Relaxed crystal structures

InAl2N3 (Cmc21), relaxed in r2SCAN:
{"group": "Cmc2_1", "cell": {"a": 3.219, "b": 16.923, "c": 5.257}, "sites": [["In", "4a", 0, 0.1119, 0], ["Al", "4a", 0, 0.4434, 0.0028], ["Al", "4a", 0, 0.7792, -0.003], ["N", "4a", 0, 0.112, 0.4136], ["N", "4a", 0, 0.4561, 0.3559], ["N", "4a", 0, 0.7667, 0.3613]]}
